Relaxed structures: Cmcm SrSn(010) on Pn-3m Cu2O(111)

4 cells of SrSn(010) on 3 of Cu2O(111), with [102] along [1-21]; the film is strained by +2.4% and −0.1% in the plane and −0.3% along its normal. The learned potential PET-MAD placed the film on the substrate, for up to three pairs of terminations. DFT then relaxed up to 6 Å on each side of the interface, with the rest of the substrate held and the rest of the film rigid, and the same atoms of each slab alone.

The interface (108 Cu, 54 O, 16 Sn and 16 Sr atoms), relaxed in r2SCAN+rVV10:
194
Lattice="0 10.3853 0 -8.9939 -5.1927 0 0 0 44.8" pbc="T T F"
O -2.997 1.243 6.758
O -5.995 6.436 6.758
O 0.001 6.436 6.758
Cu -6.021 -2.27 7.424
Cu -4.477 0.443 7.412
Cu -7.505 0.474 7.429
Cu -1.509 0.474 7.429
Cu -3.023 2.923 7.424
Cu -7.475 5.636 7.412
Cu -1.479 5.636 7.412
Cu -4.507 5.667 7.429
Cu -0.025 8.116 7.424
Cu -8.928 -2.817 7.641
Cu -5.93 2.376 7.641
Cu -2.932 7.569 7.641
O -5.997 -0.485 7.914
O -2.999 4.707 7.914
O -0.001 9.9 7.914
O -3.014 -1.74 9.204
O -6.012 3.453 9.204
O -0.016 3.453 9.204
Cu -5.992 -0.223 9.753
Cu -3.006 -0.016 9.782
Cu -8.989 4.969 9.753
Cu -2.994 4.97 9.753
Cu -6.004 5.177 9.782
Cu -0.008 5.177 9.782
Cu -7.521 -2.576 9.876
Cu -4.494 -2.589 9.869
Cu -7.492 2.603 9.869
Cu -4.523 2.617 9.876
Cu -1.496 2.603 9.869
Cu -1.525 7.809 9.876
O -3.011 1.713 10.389
O -6.009 6.906 10.389
O -0.013 6.906 10.389
O -5.996 0 11.588
O 0 0 11.588
O -2.998 5.193 11.588
Cu -5.996 -3.462 12.199
Cu -7.495 -0.865 12.199
Cu -4.497 -0.865 12.199
Cu -1.499 -0.865 12.199
Cu -5.996 1.731 12.199
Cu -2.998 1.731 12.199
Cu 0 1.731 12.199
Cu -7.495 4.327 12.199
Cu -4.497 4.327 12.199
Cu -1.499 4.327 12.199
Cu -2.998 6.923 12.199
Cu 0 6.924 12.199
O -2.998 -1.731 12.811
O -5.996 3.462 12.811
O 0 3.462 12.811
O -5.996 -3.462 14.035
O -2.998 1.731 14.035
O 0 6.924 14.035
Cu -7.495 -4.327 14.647
Cu -5.996 -1.731 14.647
Cu -2.998 -1.731 14.647
Cu -7.495 0.865 14.647
Cu -4.497 0.865 14.647
Cu -1.499 0.865 14.647
Cu -5.996 3.462 14.647
Cu -2.998 3.462 14.647
Cu 0 3.462 14.647
Cu -4.497 6.058 14.647
Cu -1.499 6.058 14.647
Cu 0 8.654 14.647
O -5.996 0 15.259
O 0 0 15.259
O -2.998 5.193 15.259
O -2.998 -1.731 16.483
O -5.996 3.462 16.483
O 0 3.462 16.483
Cu -7.495 -2.596 17.095
Cu -4.497 -2.596 17.095
Cu -5.996 0 17.095
Cu -2.998 0 17.095
Cu 0 0 17.095
Cu -7.495 2.596 17.095
Cu -4.497 2.596 17.095
Cu -1.499 2.596 17.095
Cu -5.996 5.193 17.095
Cu -2.998 5.193 17.095
Cu 0 5.193 17.095
Cu -1.499 7.789 17.095
O -5.996 -3.462 17.707
O -2.998 1.731 17.707
O 0 6.924 17.707
O -5.996 0 18.931
O 0 0 18.931
O -2.998 5.193 18.931
Cu -5.996 -3.462 19.543
Cu -7.495 -0.865 19.543
Cu -4.497 -0.865 19.543
Cu -1.499 -0.865 19.543
Cu -5.996 1.731 19.543
Cu -2.998 1.731 19.543
Cu 0 1.731 19.543
Cu -7.495 4.327 19.543
Cu -4.497 4.327 19.543
Cu -1.499 4.327 19.543
Cu -2.998 6.923 19.543
Cu 0 6.924 19.543
O -2.998 -1.731 20.155
O -5.996 3.462 20.155
O 0 3.462 20.155
O -5.996 -3.462 21.379
O -2.998 1.731 21.379
O 0 6.923 21.379
Cu -7.495 -4.327 21.991
Cu -5.996 -1.731 21.991
Cu -2.998 -1.731 21.991
Cu -7.495 0.865 21.991
Cu -4.497 0.865 21.991
Cu -1.499 0.865 21.991
Cu -5.996 3.462 21.991
Cu -2.998 3.462 21.991
Cu 0 3.462 21.991
Cu -4.497 6.058 21.991
Cu -1.499 6.058 21.991
Cu 0 8.654 21.991
O -5.998 0.001 22.541
O -8.991 -5.188 22.649
O -3 5.189 22.649
O -8.97 -1.778 23.812
O -3.066 -1.689 23.79
O -5.943 3.47 23.812
Cu -1.445 7.76 24.138
Cu -5.736 -0.148 24.331
Cu -8.974 -0.001 24.337
Cu -7.484 2.583 24.337
Cu -7.453 -2.681 24.422
Cu -2.978 0.074 24.427
Cu -4.402 2.608 24.421
Cu -4.546 7.738 24.43
Cu -0.021 0.053 24.515
Cu -1.504 2.596 24.473
Cu -5.997 5.202 24.474
Cu -3.053 5.186 24.515
O -8.979 1.724 24.983
O -2.963 1.752 25.229
O -5.992 6.887 25.232
O -5.552 -0.253 26.145
Cu -2.766 7.14 26.081
Cu -1.575 9.218 26.079
Cu -7.291 -0.816 26.309
Cu -5.934 1.535 26.308
O -0.096 0.032 26.413
O -3.071 5.26 26.414
Cu -8.965 -3.317 26.611
Cu -7.557 4.198 26.638
Cu -4.606 4.232 26.611
Cu -1.415 4.447 26.638
O -8.807 -1.531 27.028
Cu -4.132 -1.074 27.035
Cu -8.878 1.664 26.969
O -6.075 3.205 27.029
Cu -2.709 2.213 27.122
Cu -6.269 6.435 27.123
O -2.57 8.409 27.527
Sr -1.097 -0.394 28.811
Sr -3.205 6.342 28.812
Sr -7.757 -1.592 29.135
Sr -5.497 2.323 29.134
Sn -8.809 1.626 29.569
Sn -2.144 2.797 29.579
Sn -6.491 5.653 29.581
Sn -4.473 -0.878 29.888
Sn -7.846 3.653 31.455
Sn -1.089 4.971 31.455
Sn -5.587 -2.877 31.673
Sn -3.299 1.087 31.672
Sr -8.954 -3.532 32.174
Sr -6.735 0.428 32.245
Sr -4.415 4.33 32.173
Sr -2.182 8.185 32.205
Sr -5.547 -2.856 34.962
Sr -3.298 1.039 34.962
Sr -7.795 3.635 34.962
Sr -1.05 4.933 34.962
Sn -8.916 -3.501 35.666
Sn -6.667 0.394 35.666
Sn -4.419 4.288 35.666
Sn -2.17 8.183 35.666
Sn -7.791 -1.556 37.627
Sn -1.046 -0.258 37.627
Sn -5.543 2.339 37.627
Sn -3.294 6.233 37.627
Sr -4.422 -0.91 38.109
Sr -8.919 1.687 38.109
Sr -2.173 2.985 38.109
Sr -6.67 5.581 38.109

The strained slab of Cmcm SrSn(010) alone (16 Sn and 16 Sr atoms), relaxed in r2SCAN+rVV10:
32
Lattice="0 10.3853 0 -8.9939 -5.1927 0 0 0 22.4" pbc="T T F"
Sr -7.777 -1.568 6.653
Sr -1.032 -0.27 6.653
Sr -5.529 2.327 6.653
Sr -3.28 6.221 6.653
Sn -4.404 -0.919 7.18
Sn -8.901 1.678 7.18
Sn -2.156 2.976 7.18
Sn -6.653 5.572 7.18
Sn -5.529 -2.866 9.12
Sn -3.28 1.029 9.12
Sn -7.777 3.625 9.12
Sn -1.032 4.923 9.12
Sr -8.902 -3.515 9.834
Sr -6.653 0.379 9.834
Sr -4.405 4.274 9.834
Sr -2.156 8.168 9.834
Sr -5.531 -2.869 12.556
Sr -3.282 1.025 12.556
Sr -7.779 3.622 12.556
Sr -1.034 4.92 12.556
Sn -8.899 -3.514 13.259
Sn -6.651 0.381 13.259
Sn -4.402 4.275 13.259
Sn -2.154 8.169 13.259
Sn -7.775 -1.569 15.22
Sn -1.03 -0.271 15.22
Sn -5.526 2.325 15.22
Sn -3.278 6.22 15.22
Sr -4.405 -0.923 15.703
Sr -8.902 1.673 15.703
Sr -2.157 2.971 15.703
Sr -6.654 5.568 15.703
